Relaxed crystal structures

DyRu2B (Pnma), relaxed in r2SCAN:
{"group": "Pnma", "cell": {"a": 5.872, "b": 4.208, "c": 9.613}, "sites": [["Dy", "4c", 0.0901, 0.25, 0.1199], ["Ru", "4c", 0.0861, 0.25, 0.4204], ["Ru", "4c", 0.1522, 0.25, 0.7372], ["B", "4c", 0.3669, 0.25, 0.9057]]}

Dy3Pt5Ga6 (Pmmn), relaxed in r2SCAN:
{"group": "Pmmn", "origin": 2, "cell": {"a": 4.245, "b": 12.614, "c": 9.315}, "sites": [["Dy", "2a", 0.25, 0.25, 0.2468], ["Dy", "4e", 0.25, 0.5495, 0.2496], ["Pt", "2a", 0.25, 0.25, 0.709], ["Pt", "4e", 0.25, 0.1327, 0.9688], ["Pt", "4e", 0.25, 0.5956, 0.6298], ["Ga", "2b", 0.25, 0.75, 0.0837], ["Ga", "2b", 0.25, 0.75, 0.4537], ["Ga", "4e", 0.25, 0.0965, 0.5226], ["Ga", "4e", 0.25, 0.5717, 0.9047]]}

Dy3Pt5Ga6 (Immm), relaxed in r2SCAN:
{"group": "Immm", "cell": {"a": 4.26, "b": 12.158, "c": 9.57}, "sites": [["Dy", "2a", 0, 0, 0], ["Dy", "4g", 0, 0.2849, 0], ["Pt", "2c", 0.5, 0.5, 0], ["Pt", "8l", 0, 0.3567, 0.3561], ["Ga", "4j", 0.5, 0, 0.3352], ["Ga", "8l", 0, 0.1501, 0.2886]]}

DyCuSn2 (P4/nmm), relaxed in r2SCAN:
{"group": "P4/nmm", "origin": 2, "cell": {"a": 4.348, "c": 9.381}, "sites": [["Dy", "2c", 0.25, 0.25, 0.2339], ["Cu", "2a", 0.75, 0.25, 0], ["Sn", "2b", 0.75, 0.25, 0.5], ["Sn", "2c", 0.25, 0.25, 0.8382]]}

DyCuSn2 (Cmcm), relaxed in r2SCAN:
{"group": "Cmcm", "cell": {"a": 4.18, "b": 18.546, "c": 4.661}, "sites": [["Dy", "4c", 0, 0.1039, 0.25], ["Cu", "4c", 0, 0.3272, 0.25], ["Sn", "4c", 0, 0.4594, 0.25], ["Sn", "4c", 0, 0.744, 0.25]]}

Dy5Co2Au (I4/mcm), relaxed in r2SCAN:
{"group": "I4/mcm", "cell": {"a": 7.309, "c": 13.8}, "sites": [["Dy", "4c", 0, 0, 0], ["Dy", "16l", 0.174, 0.674, 0.1385], ["Co", "8h", 0.3915, 0.8915, 0], ["Au", "4a", 0, 0, 0.25]]}

DyZr3Ir2 (Pmc21), relaxed in r2SCAN:
{"group": "Pmc2_1", "cell": {"a": 4.548, "b": 8.232, "c": 6.82}, "sites": [["Dy", "2a", 0, 0.0729, 0], ["Zr", "2a", 0, 0.3372, 0.3625], ["Zr", "2b", 0.5, 0.1725, 0.6564], ["Zr", "2b", 0.5, 0.4242, 0.0185], ["Ir", "2a", 0, 0.3412, 0.7546], ["Ir", "2b", 0.5, 0.1713, 0.2649]]}

DyZr3Ir2 (Fd-3m), relaxed in r2SCAN:
{"group": "Fd-3m", "origin": 2, "cell": {"a": 12.708}, "sites": [["Dy", "16c", 0, 0, 0], ["Zr", "48f", 0.44, 0.125, 0.125], ["Ir", "32e", 0.2298, 0.2298, 0.2298]]}

DyRu2B (P6222), relaxed in r2SCAN:
{"group": "P6_222", "cell": {"a": 5.204, "c": 7.821}, "sites": [["Dy", "3c", 0.5, 0, 0], ["Ru", "6i", 0.143, 0.286, 0], ["B", "3d", 0.5, 0, 0.5]]}
